Relaxed structures from a DFT study of Bi on Si's site at the coherent twin boundary on (111) in Si (Fd-3m)

They can include metastable forms, forms that only their symmetry keeps from distorting, and reference structures, such as a clean host or a free molecule. Many lattices were held, and may come from another functional. Learned potentials proposed many of the starting structures, and made any amorphous part.

A periodic cell with the fault and a point defect at one site (1 Bi and 287 Si atoms), relaxed in r2SCAN:
288
Lattice="11.54 -6.6626 0 0 13.3252 0 0 0 37.7229" pbc="T T T"
Si 5.77 -3.331 2.332
Si 9.613 -3.329 2.332
Si 3.845 -0.043 2.293
Si 7.698 -0.001 2.33
Si 11.537 0.004 2.332
Si 9.617 3.334 2.332
Si 1.883 3.356 2.292
Si 5.808 3.356 2.292
Si 3.845 6.673 2.33
Si 7.693 6.667 2.332
Si 11.532 6.661 2.33
Si 1.921 9.995 2.332
Si 3.845 2.224 2.855
Si 7.692 -4.439 3.12
Si 11.532 -4.447 3.116
Si 5.778 -1.11 3.116
Si 9.62 -1.111 3.122
Si 7.698 2.216 3.116
Si 11.539 2.223 3.12
Si 1.925 5.564 3.116
Si 5.766 5.564 3.116
Si 9.611 5.552 3.122
Si 3.845 8.891 3.122
Si 1.913 12.215 3.116
Si 7.693 -4.44 5.476
Si 11.48 -4.432 5.473
Si 5.792 -1.165 5.473
Si 9.618 -1.11 5.477
Bi 3.846 2.223 5.483
Si 7.752 2.231 5.473
Si 11.539 2.222 5.476
Si 1.885 5.601 5.473
Si 5.806 5.601 5.473
Si 9.613 5.552 5.477
Si 3.846 8.888 5.477
Si 1.9 12.16 5.473
Si 7.716 -2.24 6.272
Si 11.536 -2.218 6.276
Si 9.644 1.102 6.272
Si 7.695 4.445 6.276
Si 11.516 4.422 6.272
Si 1.917 7.805 6.272
Si 5.775 7.805 6.272
Si 9.587 7.764 6.272
Si 3.846 11.103 6.276
Si 1.702 0.984 6.356
Si 5.99 0.984 6.357
Si 3.846 4.698 6.356
Si 7.696 -2.224 8.628
Si 11.534 -2.218 8.628
Si 9.621 1.109 8.628
Si 7.699 4.445 8.629
Si 11.537 4.438 8.628
Si 1.922 7.777 8.628
Si 5.771 7.777 8.628
Si 9.612 7.772 8.628
Si 3.847 11.097 8.629
Si 1.9 1.096 8.68
Si 5.794 1.096 8.68
Si 3.847 4.469 8.68
Si 5.773 -3.331 9.417
Si 9.616 -3.335 9.417
Si 3.847 -0.01 9.415
Si 7.717 -0.014 9.443
Si 1.915 3.335 9.415
Si 5.778 3.335 9.416
Si 9.617 3.328 9.417
Si 11.516 6.649 9.443
Si 0.002 6.664 9.417
Si 3.847 6.69 9.442
Si 7.691 6.665 9.417
Si 1.92 9.994 9.417
Si 5.772 -3.331 11.791
Si 9.619 -3.335 11.791
Si 3.847 -0.003 11.79
Si 7.705 -0.008 11.809
Si 1.923 3.33 11.79
Si 5.771 3.33 11.791
Si 9.616 3.327 11.791
Si 0.003 6.66 11.791
Si 3.848 6.673 11.808
Si 7.692 6.66 11.791
Si 11.53 6.654 11.809
Si 1.923 9.994 11.791
Si 7.697 -2.229 12.583
Si 1.921 1.107 12.574
Si 5.773 1.107 12.574
Si 9.624 1.109 12.583
Si 0 4.44 12.577
Si 3.847 4.443 12.574
Si 7.695 4.44 12.577
Si 11.538 4.433 12.583
Si 1.92 7.776 12.583
Si 5.775 7.776 12.583
Si 9.611 7.772 12.583
Si 3.848 11.101 12.576
Si 7.695 -2.227 14.935
Si 1.925 1.108 14.928
Si 5.771 1.108 14.928
Si 9.62 1.109 14.935
Si 0.001 4.439 14.93
Si 3.848 4.439 14.928
Si 7.694 4.439 14.93
Si 1.922 7.773 14.935
Si 5.773 7.772 14.935
Si 9.615 7.771 14.935
Si 0 11.099 14.935
Si 3.848 11.102 14.929
Si 5.771 -1.113 15.712
Si 9.619 -1.114 15.713
Si 0.001 2.218 15.712
Si 3.848 2.218 15.711
Si 7.694 2.218 15.712
Si 1.924 5.55 15.712
Si 5.771 5.55 15.712
Si 9.617 5.549 15.713
Si 0.001 8.881 15.721
Si 3.848 8.882 15.713
Si 7.695 8.881 15.721
Si 1.924 12.212 15.711
Si 5.771 -1.113 18.066
Si 9.618 -1.114 18.068
Si 0.001 2.218 18.066
Si 3.848 2.218 18.066
Si 7.694 2.218 18.067
Si 1.925 5.549 18.067
Si 5.771 5.549 18.067
Si 9.617 5.549 18.068
Si 0.001 8.881 18.072
Si 3.848 8.881 18.068
Si 7.694 8.881 18.072
Si 1.924 12.212 18.066
Si 3.848 -0.003 18.85
Si 7.694 -0.003 18.85
Si 1.924 3.328 18.85
Si 5.771 3.328 18.85
Si 3.848 6.66 18.85
Si 0.001 13.322 18.85
Si 9.619 -3.334 18.851
Si 9.617 3.328 18.851
Si 0.001 6.659 18.851
Si 7.694 6.659 18.851
Si 1.925 9.992 18.851
Si 5.771 9.992 18.851
Si 9.618 -3.334 21.205
Si 3.847 -0.002 21.204
Si 7.694 -0.002 21.204
Si 1.924 3.329 21.204
Si 5.771 3.329 21.204
Si 9.617 3.329 21.206
Si 0.001 6.66 21.206
Si 3.847 6.66 21.204
Si 7.694 6.66 21.206
Si 1.925 9.992 21.206
Si 5.77 9.992 21.206
Si 0.001 13.323 21.204
Si 7.694 -2.223 21.988
Si 1.924 1.108 21.987
Si 5.771 1.108 21.987
Si 9.617 1.108 21.988
Si 0.001 4.439 21.988
Si 3.847 4.439 21.987
Si 7.694 4.439 21.988
Si 1.924 7.771 21.988
Si 5.771 7.771 21.988
Si 9.618 7.771 21.988
Si 0.001 11.102 21.988
Si 3.847 11.102 21.988
Si 7.694 -2.223 24.342
Si 1.924 1.109 24.342
Si 5.771 1.109 24.342
Si 9.617 1.109 24.342
Si 0 4.44 24.342
Si 3.847 4.44 24.342
Si 7.694 4.44 24.342
Si 1.924 7.771 24.342
Si 5.77 7.771 24.342
Si 9.617 7.771 24.342
Si 0.001 11.103 24.342
Si 3.847 11.102 24.342
Si 1.924 -1.112 25.124
Si 5.77 -1.112 25.124
Si 9.617 -1.112 25.125
Si 0.001 2.22 25.124
Si 3.847 2.219 25.124
Si 7.693 2.22 25.124
Si 1.924 5.55 25.124
Si 5.77 5.55 25.124
Si 9.617 5.551 25.125
Si 0 8.882 25.125
Si 3.847 8.882 25.125
Si 7.694 8.882 25.125
Si 7.693 -4.443 27.477
Si 1.924 -1.112 27.476
Si 5.769 -1.112 27.476
Si 9.616 -1.111 27.477
Si 0 2.221 27.476
Si 3.847 2.22 27.476
Si 7.693 2.221 27.477
Si 1.923 5.551 27.477
Si 5.771 5.551 27.477
Si 9.617 5.552 27.477
Si 0 8.883 27.477
Si 3.847 8.882 27.477
Si 5.77 -3.332 28.264
Si 9.616 -3.332 28.263
Si 0.001 0 28.261
Si 3.847 0 28.263
Si 7.692 0 28.261
Si 1.923 3.33 28.263
Si 5.77 3.331 28.264
Si 9.617 3.331 28.263
Si 0 6.662 28.264
Si 3.847 6.661 28.261
Si 7.693 6.662 28.263
Si 1.923 9.993 28.263
Si 5.769 -3.332 30.637
Si 9.615 -3.33 30.636
Si 0.001 0.001 30.633
Si 3.846 0 30.636
Si 7.691 0.001 30.633
Si 11.538 0.001 30.637
Si 1.922 3.332 30.637
Si 5.77 3.332 30.637
Si 9.617 3.332 30.637
Si 3.846 6.661 30.633
Si 7.694 6.663 30.637
Si 1.923 9.993 30.637
Si 7.693 -4.441 31.424
Si 11.539 -4.441 31.422
Si 1.923 -1.111 31.422
Si 5.77 -1.11 31.422
Si 9.613 -1.108 31.419
Si 3.846 2.221 31.423
Si 7.693 2.221 31.422
Si 1.922 5.553 31.422
Si 5.77 5.553 31.422
Si 9.619 5.554 31.419
Si -0.001 8.884 31.424
Si 3.846 8.88 31.419
Si 7.692 -4.44 33.776
Si 11.537 -4.44 33.774
Si 1.922 -1.11 33.774
Si 5.769 -1.11 33.774
Si 9.611 -1.106 33.77
Si 3.845 2.223 33.776
Si 7.694 2.223 33.774
Si 11.539 2.223 33.776
Si 1.921 5.555 33.774
Si 5.77 5.555 33.774
Si 9.62 5.556 33.77
Si 3.845 8.88 33.77
Si 11.533 -2.216 34.546
Si 7.698 4.447 34.546
Si 3.846 11.099 34.547
Si 9.615 -5.55 34.559
Si 7.692 -2.219 34.559
Si 1.921 1.111 34.556
Si 5.77 1.111 34.556
Si 9.616 1.113 34.559
Si 3.845 4.445 34.556
Si 1.922 7.775 34.559
Si 5.769 7.775 34.559
Si -0.001 11.106 34.559
Si 9.615 -5.549 36.915
Si 7.692 -2.219 36.915
Si 11.524 -2.21 36.896
Si 1.918 1.111 36.911
Si 5.772 1.111 36.911
Si 9.616 1.113 36.915
Si 3.845 4.448 36.911
Si 11.539 4.444 36.915
Si 7.706 4.452 36.896
Si 1.921 7.776 36.915
Si 5.769 7.776 36.915
Si 3.845 11.091 36.896
Si 11.536 -6.662 37.698
Si 5.769 -3.33 37.698
Si 9.614 -3.329 37.698
Si 3.845 -0.016 37.667
Si 7.694 0.001 37.697
Si 11.538 0.003 37.698
Si 1.906 3.343 37.667
Si 5.784 3.343 37.667
Si 9.616 3.334 37.698
Si 3.845 6.668 37.698
Si 7.693 6.666 37.698
Si 1.921 9.995 37.698

A periodic cell with the fault and a point defect at one site (1 Bi and 287 Si atoms), relaxed in r2SCAN:
288
Lattice="11.54 -6.6626 0 0 13.3252 0 0 0 37.7229" pbc="T T T"
Si 3.846 -0.259 2.248
Si 1.699 3.46 2.248
Si 5.993 3.46 2.248
Si 9.587 -3.322 2.333
Si 7.695 -0.002 2.332
Si 11.517 0.02 2.333
Si 9.646 3.341 2.333
Si 3.846 6.665 2.332
Si 7.716 6.683 2.333
Si 11.537 6.661 2.332
Si 1.917 9.963 2.333
Si 5.776 9.963 2.333
Si 11.48 -4.45 3.133
Si 7.693 -4.442 3.129
Si 5.807 -1.159 3.133
Si 9.614 -1.109 3.128
Bi 3.846 2.22 3.12
Si 7.753 2.212 3.133
Si 1.9 5.608 3.133
Si 5.793 5.608 3.133
Si 9.619 5.553 3.128
Si 0 8.883 3.129
Si 3.847 8.88 3.128
Si 1.886 12.166 3.133
Si 7.695 -4.442 5.486
Si 11.535 -4.435 5.49
Si 5.769 -1.12 5.49
Si 9.613 -1.108 5.484
Si 7.701 2.228 5.49
Si 1.915 5.554 5.49
Si 5.781 5.554 5.49
Si 9.624 5.555 5.484
Si 0.001 8.883 5.486
Si 3.848 8.877 5.484
Si 1.928 12.205 5.49
Si 3.848 2.221 5.751
Si 9.616 -5.552 6.273
Si 7.696 -2.223 6.273
Si 11.534 -2.217 6.274
Si 1.886 1.088 6.312
Si 5.81 1.088 6.312
Si 9.621 1.11 6.273
Si 7.702 4.446 6.274
Si 3.848 4.486 6.312
Si 1.924 7.775 6.273
Si 5.773 7.775 6.273
Si 0.001 11.102 6.273
Si 3.848 11.096 6.274
Si 9.618 -5.553 8.628
Si 7.697 -2.222 8.628
Si 9.621 1.11 8.628
Si 0 4.443 8.628
Si 7.698 4.443 8.628
Si 1.926 7.774 8.628
Si 5.773 7.774 8.628
Si 0.001 11.103 8.628
Si 3.849 11.101 8.628
Si 1.91 1.101 8.658
Si 5.789 1.101 8.658
Si 3.849 4.46 8.658
Si 5.774 -3.331 9.414
Si 9.619 -3.333 9.414
Si 3.849 -0.004 9.416
Si 7.711 -0.009 9.432
Si 1.923 3.333 9.416
Si 5.776 3.333 9.416
Si 9.62 3.33 9.414
Si 0.003 6.663 9.414
Si 3.849 6.68 9.432
Si 7.695 6.663 9.414
Si 11.528 6.654 9.432
Si 1.925 9.994 9.414
Si 5.773 -3.331 11.788
Si 9.62 -3.332 11.788
Si 3.85 -0.001 11.79
Si 7.702 -0.004 11.8
Si 1.925 3.332 11.79
Si 5.774 3.332 11.79
Si 9.619 3.33 11.788
Si 0.004 6.662 11.788
Si 3.85 6.669 11.8
Si 7.696 6.663 11.788
Si 11.537 6.659 11.8
Si 1.926 9.994 11.788
Si 9.616 -5.552 12.579
Si 3.85 -2.222 12.574
Si 7.697 -2.224 12.579
Si 1.925 1.11 12.574
Si 5.774 1.109 12.574
Si 9.623 1.111 12.579
Si 0.002 4.442 12.574
Si 3.85 4.443 12.574
Si 7.697 4.442 12.574
Si 1.924 7.775 12.579
Si 5.775 7.775 12.579
Si 0.002 11.101 12.579
Si 9.618 -5.552 14.931
Si 3.849 -2.221 14.927
Si 7.696 -2.223 14.931
Si 1.926 1.11 14.927
Si 5.773 1.11 14.927
Si 9.621 1.111 14.93
Si 0.002 4.442 14.927
Si 3.849 4.442 14.927
Si 7.697 4.442 14.927
Si 1.925 7.774 14.931
Si 5.774 7.774 14.93
Si 0.003 11.103 14.93
Si 7.696 -4.442 15.715
Si 1.926 -1.111 15.71
Si 5.772 -1.111 15.71
Si 9.619 -1.11 15.711
Si 0.003 2.221 15.71
Si 3.849 2.221 15.71
Si 7.696 2.221 15.71
Si 1.926 5.552 15.71
Si 5.773 5.552 15.71
Si 9.619 5.552 15.711
Si 0.003 8.883 15.715
Si 3.849 8.883 15.711
Si 7.695 -4.442 18.068
Si 1.925 -1.11 18.065
Si 5.772 -1.11 18.065
Si 9.618 -1.11 18.066
Si 0.002 2.221 18.065
Si 3.848 2.221 18.065
Si 7.695 2.221 18.065
Si 1.925 5.552 18.065
Si 5.772 5.552 18.065
Si 9.618 5.552 18.066
Si 0.002 8.884 18.068
Si 3.848 8.884 18.066
Si 5.771 -3.331 18.849
Si 9.619 -3.331 18.849
Si 0.002 0 18.848
Si 3.848 0 18.848
Si 7.695 0 18.848
Si 1.925 3.331 18.848
Si 5.771 3.331 18.848
Si 9.618 3.331 18.849
Si 0.002 6.662 18.849
Si 3.848 6.662 18.848
Si 7.695 6.662 18.849
Si 1.925 9.994 18.849
Si 5.77 -3.331 21.204
Si 9.617 -3.331 21.204
Si 0 0 21.203
Si 3.847 0 21.203
Si 7.693 0 21.203
Si 1.924 3.331 21.203
Si 5.77 3.331 21.203
Si 9.616 3.331 21.204
Si 0 6.662 21.204
Si 3.847 6.663 21.203
Si 7.693 6.662 21.204
Si 1.924 9.994 21.204
Si 9.617 -5.552 21.987
Si 3.846 -2.221 21.986
Si 7.693 -2.221 21.987
Si 1.923 1.111 21.986
Si 5.77 1.11 21.986
Si 9.616 1.11 21.987
Si 0 4.442 21.986
Si 3.846 4.442 21.986
Si 7.693 4.442 21.987
Si 1.923 7.773 21.987
Si 5.77 7.773 21.987
Si 0 11.104 21.987
Si 9.615 -5.552 24.341
Si 3.845 -2.221 24.34
Si 7.692 -2.221 24.341
Si 11.539 -2.221 24.34
Si 1.922 1.11 24.341
Si 5.768 1.11 24.341
Si 9.615 1.11 24.341
Si 3.845 4.442 24.341
Si 7.692 4.442 24.34
Si 11.538 4.442 24.341
Si 1.922 7.773 24.341
Si 5.768 7.773 24.341
Si 7.691 -4.442 25.123
Si 11.538 -4.441 25.123
Si 1.922 -1.111 25.123
Si 5.768 -1.111 25.123
Si 9.615 -1.111 25.124
Si 3.845 2.221 25.124
Si 7.691 2.221 25.123
Si 11.538 2.221 25.123
Si 1.921 5.552 25.123
Si 5.768 5.552 25.123
Si 9.614 5.552 25.124
Si 3.845 8.884 25.124
Si 11.538 -4.441 27.475
Si 1.921 -1.111 27.475
Si 5.766 -1.111 27.475
Si 9.614 -1.111 27.476
Si 3.844 2.221 27.476
Si 7.69 2.221 27.475
Si 11.537 2.221 27.476
Si 1.92 5.551 27.475
Si 5.768 5.551 27.475
Si 9.614 5.552 27.476
Si 3.844 8.884 27.476
Si 7.691 8.883 27.476
Si 11.538 -6.662 28.259
Si 9.614 -3.332 28.262
Si 3.844 0 28.263
Si 7.69 0 28.259
Si 11.537 0 28.262
Si 1.921 3.331 28.263
Si 5.767 3.331 28.263
Si 9.614 3.331 28.262
Si 3.844 6.662 28.259
Si 7.69 6.663 28.262
Si 1.92 9.994 28.262
Si 5.768 9.994 28.262
Si 9.613 -3.332 30.635
Si -0.001 0.001 30.63
Si 3.843 0 30.637
Si 7.688 0.001 30.63
Si 11.537 0 30.635
Si 1.921 3.331 30.637
Si 5.766 3.331 30.637
Si 9.614 3.331 30.635
Si 3.843 6.66 30.63
Si 7.69 6.663 30.635
Si 1.92 9.994 30.635
Si 5.767 9.993 30.635
Si 11.537 -4.443 31.42
Si 5.767 -1.11 31.42
Si 9.609 -1.108 31.415
Si 3.843 2.221 31.425
Si 7.69 2.22 31.42
Si 11.537 2.221 31.422
Si 1.921 5.552 31.42
Si 5.766 5.552 31.42
Si 9.617 5.554 31.415
Si 3.843 8.879 31.415
Si 7.69 8.883 31.422
Si 1.92 12.215 31.42
Si 11.536 -4.441 33.773
Si 5.767 -1.112 33.773
Si 9.605 -1.105 33.764
Si 3.844 2.221 33.779
Si 7.692 2.221 33.773
Si 11.537 2.221 33.775
Si 1.919 5.553 33.773
Si 5.768 5.553 33.773
Si 9.623 5.557 33.764
Si 3.844 8.873 33.764
Si 7.69 8.883 33.775
Si 1.92 12.213 33.773
Si 11.526 -2.215 34.537
Si 7.701 4.448 34.537
Si 3.844 11.091 34.537
Si 9.614 -5.551 34.557
Si 7.689 -2.221 34.557
Si 1.92 1.11 34.558
Si 5.768 1.11 34.558
Si 9.613 1.111 34.557
Si 3.844 4.443 34.558
Si 11.538 4.441 34.557
Si 1.92 7.772 34.557
Si 5.768 7.772 34.557
Si 9.614 -5.55 36.912
Si 7.69 -2.223 36.912
Si 11.515 -2.208 36.885
Si 1.914 1.106 36.914
Si 5.776 1.105 36.915
Si 9.616 1.112 36.912
Si 3.845 4.451 36.914
Si 7.715 4.455 36.886
Si 1.919 7.773 36.912
Si 5.771 7.773 36.912
Si -0.001 11.102 36.912
Si 3.845 11.077 36.885
Si 3.845 -0.029 37.646
Si 1.897 3.345 37.646
Si 5.793 3.345 37.646
Si 9.612 -3.331 37.698
Si 7.698 -0.004 37.7
Si 11.536 0.002 37.699
Si 9.618 3.332 37.699
Si 3.845 6.67 37.7
Si 7.694 6.665 37.699
Si 11.532 6.659 37.7
Si 1.921 9.991 37.698
Si 5.77 9.991 37.699

A periodic cell with the fault and a point defect at one site (1 Bi and 287 Si atoms), relaxed in r2SCAN:
288
Lattice="11.54 -6.6626 0 0 13.3252 0 0 0 37.7229" pbc="T T T"
Si 5.765 -3.329 2.343
Si 9.608 -3.33 2.349
Si 3.853 0.006 2.349
Si 7.693 0 2.346
Si 1.932 3.333 2.349
Si 5.775 3.334 2.344
Si 9.619 3.322 2.349
Si 0 6.657 2.343
Si 3.847 6.662 2.346
Si 7.687 6.669 2.349
Si 1.921 9.985 2.349
Si 0 -0.001 2.612
Si 7.687 -4.438 3.135
Si 5.772 -1.111 3.134
Si 9.616 -1.109 3.134
Si 3.853 2.225 3.135
Si 7.692 2.219 3.134
Si 1.924 5.554 3.134
Si 5.768 5.552 3.134
Si 0 8.875 3.135
Si 3.848 8.881 3.134
Si 1.962 -1.133 3.174
Si 0 2.266 3.174
Si 9.578 5.529 3.174
Si 7.691 -4.441 5.49
Si 1.94 -1.12 5.522
Si 5.772 -1.111 5.491
Si 9.616 -1.11 5.491
Si 0 2.239 5.522
Si 3.849 2.222 5.49
Si 7.693 2.219 5.491
Si 9.601 5.542 5.522
Si 1.924 5.553 5.491
Si 5.769 5.551 5.49
Si 0 8.88 5.49
Si 3.848 8.882 5.491
Si 9.613 -5.551 6.276
Si 3.861 -2.23 6.291
Si 7.694 -2.221 6.273
Si 1.927 1.112 6.276
Si 5.77 1.109 6.273
Si 9.616 1.11 6.273
Si 3.846 4.442 6.273
Si 7.679 4.433 6.291
Si 0 4.458 6.291
Si 1.924 7.773 6.273
Si 5.77 7.772 6.273
Si 0 11.1 6.276
Si 9.616 -5.552 8.629
Si 3.854 -2.225 8.639
Si 7.694 -2.221 8.627
Si 1.925 1.111 8.629
Si 5.771 1.109 8.627
Si 9.617 1.11 8.627
Si 0 4.449 8.639
Si 3.847 4.441 8.627
Si 7.687 4.437 8.639
Si 1.924 7.773 8.627
Si 5.77 7.772 8.627
Si 0 11.102 8.629
Si 5.775 -3.335 9.42
Si 9.617 -3.33 9.415
Si 0 -0.001 9.412
Si 3.849 -0.001 9.415
Si 7.694 -0.001 9.414
Si 1.924 3.332 9.415
Si 5.766 3.328 9.419
Si 9.616 3.33 9.415
Si 0 6.668 9.419
Si 3.847 6.662 9.414
Si 7.692 6.661 9.415
Si 1.925 9.992 9.415
Si 5.773 -3.333 11.791
Si 9.617 -3.332 11.788
Si 0 -0.001 11.786
Si 3.847 -0.001 11.788
Si 7.694 -0.001 11.787
Si 1.924 3.331 11.788
Si 5.768 3.329 11.791
Si 9.617 3.331 11.788
Si 0.001 6.665 11.791
Si 3.847 6.662 11.787
Si 7.694 6.662 11.788
Si 1.924 9.993 11.788
Si 9.617 -5.553 12.573
Si 3.848 -2.222 12.573
Si 7.695 -2.221 12.575
Si 1.924 1.11 12.573
Si 5.771 1.109 12.575
Si 9.616 1.11 12.575
Si 0.001 4.442 12.573
Si 3.846 4.442 12.575
Si 7.693 4.441 12.573
Si 1.925 7.773 12.575
Si 5.77 7.771 12.575
Si 0.001 11.104 12.573
Si 9.618 -5.552 14.926
Si 3.847 -2.221 14.926
Si 7.694 -2.221 14.927
Si 1.924 1.11 14.926
Si 5.77 1.11 14.927
Si 9.617 1.111 14.927
Si 0.001 4.442 14.925
Si 3.847 4.442 14.927
Si 7.694 4.441 14.925
Si 1.924 7.773 14.927
Si 5.771 7.772 14.927
Si 0.001 11.105 14.926
Si 7.694 -4.442 15.708
Si 1.924 -1.111 15.708
Si 5.771 -1.111 15.709
Si 9.618 -1.11 15.709
Si 0.001 2.221 15.708
Si 3.847 2.221 15.708
Si 7.693 2.221 15.709
Si 1.924 5.552 15.709
Si 5.771 5.552 15.709
Si 9.617 5.552 15.708
Si 0.001 8.884 15.708
Si 3.848 8.884 15.709
Si 7.694 -4.442 18.063
Si 1.924 -1.11 18.063
Si 5.77 -1.11 18.063
Si 9.617 -1.11 18.063
Si 0.001 2.221 18.063
Si 3.847 2.221 18.063
Si 7.694 2.221 18.063
Si 1.924 5.553 18.063
Si 5.771 5.552 18.063
Si 9.617 5.553 18.063
Si 0.001 8.884 18.063
Si 3.847 8.884 18.063
Si 5.771 -3.331 18.846
Si 9.617 -3.331 18.846
Si 0.001 0 18.846
Si 3.847 0 18.846
Si 7.694 0 18.846
Si 1.924 3.332 18.846
Si 5.77 3.332 18.846
Si 9.617 3.332 18.846
Si 0.001 6.663 18.846
Si 3.847 6.663 18.846
Si 7.694 6.663 18.846
Si 1.924 9.994 18.846
Si 5.77 -3.33 21.2
Si 9.617 -3.331 21.2
Si 0 0.001 21.2
Si 3.847 0.001 21.2
Si 7.694 0.001 21.2
Si 1.924 3.332 21.2
Si 5.771 3.332 21.2
Si 9.617 3.332 21.2
Si 0 6.663 21.2
Si 3.847 6.663 21.2
Si 7.694 6.663 21.2
Si 1.924 9.995 21.2
Si 9.617 -5.552 21.984
Si 3.847 -2.22 21.984
Si 7.694 -2.22 21.983
Si 1.924 1.111 21.984
Si 5.77 1.111 21.983
Si 9.617 1.111 21.983
Si 0 4.442 21.984
Si 3.847 4.442 21.983
Si 7.694 4.443 21.984
Si 1.924 7.773 21.983
Si 5.77 7.774 21.983
Si 0 11.105 21.984
Si 9.617 -5.551 24.338
Si 3.846 -2.22 24.338
Si 7.693 -2.22 24.337
Si 1.924 1.112 24.338
Si 5.771 1.112 24.337
Si 9.618 1.111 24.337
Si 0 4.442 24.338
Si 3.848 4.442 24.337
Si 7.694 4.443 24.338
Si 1.923 7.773 24.337
Si 5.77 7.775 24.337
Si 0 11.105 24.338
Si 7.693 -4.441 25.12
Si 1.923 -1.109 25.121
Si 5.77 -1.108 25.118
Si 9.616 -1.11 25.119
Si 0 2.221 25.121
Si 3.847 2.222 25.12
Si 7.695 2.221 25.119
Si 1.925 5.552 25.118
Si 5.771 5.554 25.119
Si 9.618 5.554 25.121
Si 0 8.884 25.12
Si 3.846 8.884 25.119
Si 7.693 -4.44 27.473
Si 1.923 -1.109 27.473
Si 5.77 -1.107 27.47
Si 9.615 -1.11 27.47
Si 0 2.221 27.473
Si 3.848 2.222 27.473
Si 7.695 2.221 27.47
Si 1.925 5.552 27.47
Si 5.77 5.555 27.47
Si 9.617 5.554 27.473
Si 0 8.884 27.473
Si 3.845 8.884 27.47
Si 5.767 -3.328 28.252
Si 9.617 -3.33 28.258
Si 0 0.001 28.262
Si 3.847 0.001 28.258
Si 7.694 0.001 28.259
Si 1.924 3.332 28.258
Si 5.773 3.334 28.252
Si 9.617 3.332 28.258
Si 0 6.66 28.252
Si 3.847 6.664 28.259
Si 7.694 6.664 28.258
Si 1.924 9.995 28.258
Si 5.761 -3.325 30.622
Si 9.615 -3.33 30.631
Si 0 0.001 30.636
Si 3.848 0.002 30.631
Si 7.693 0.001 30.632
Si 1.925 3.333 30.631
Si 5.779 3.337 30.622
Si 9.617 3.33 30.631
Si 0 6.653 30.622
Si 3.847 6.664 30.632
Si 7.692 6.665 30.631
Si 1.923 9.993 30.631
Si 7.682 -4.434 31.4
Si 1.924 -1.11 31.418
Si 5.77 -1.108 31.418
Si 9.616 -1.11 31.418
Si 0 2.223 31.418
Si 3.858 2.228 31.4
Si 7.695 2.221 31.418
Si 1.924 5.552 31.418
Si 5.77 5.554 31.418
Si 9.616 5.553 31.418
Si 0 8.871 31.4
Si 3.845 8.884 31.418
Si 7.67 -4.428 33.747
Si 3.87 2.235 33.747
Si 0 8.857 33.747
Si 1.931 -1.114 33.773
Si 5.771 -1.108 33.772
Si 9.614 -1.11 33.772
Si 0 2.231 33.773
Si 7.695 2.219 33.772
Si 9.609 5.548 33.773
Si 1.926 5.553 33.772
Si 5.769 5.555 33.772
Si 3.845 8.882 33.772
Si 9.592 -5.538 34.505
Si 1.947 1.125 34.505
Si 0 11.077 34.505
Si 3.853 -2.224 34.558
Si 7.691 -2.217 34.558
Si 5.774 1.112 34.558
Si 9.615 1.108 34.558
Si 0 4.45 34.558
Si 3.849 4.445 34.558
Si 7.687 4.439 34.558
Si 1.925 7.771 34.558
Si 5.766 7.774 34.558
Si 9.394 -5.423 36.83
Si 2.146 1.239 36.831
Si 0 10.847 36.83
Si 3.849 -2.222 36.913
Si 7.67 -2.2 36.915
Si 5.799 1.12 36.915
Si 9.61 1.08 36.916
Si 0 4.445 36.913
Si 7.691 4.441 36.913
Si 3.87 4.463 36.915
Si 1.93 7.743 36.915
Si 5.74 7.783 36.915
Si 5.767 -3.33 37.71
Si 9.593 -3.275 37.715
Bi 0 0 37.705
Si 3.906 -0.008 37.715
Si 7.693 0 37.712
Si 5.772 3.333 37.71
Si 9.58 3.284 37.715
Si 1.946 3.387 37.715
Si 0 6.66 37.71
Si 3.847 6.663 37.712
Si 7.633 6.655 37.715
Si 1.96 9.947 37.715
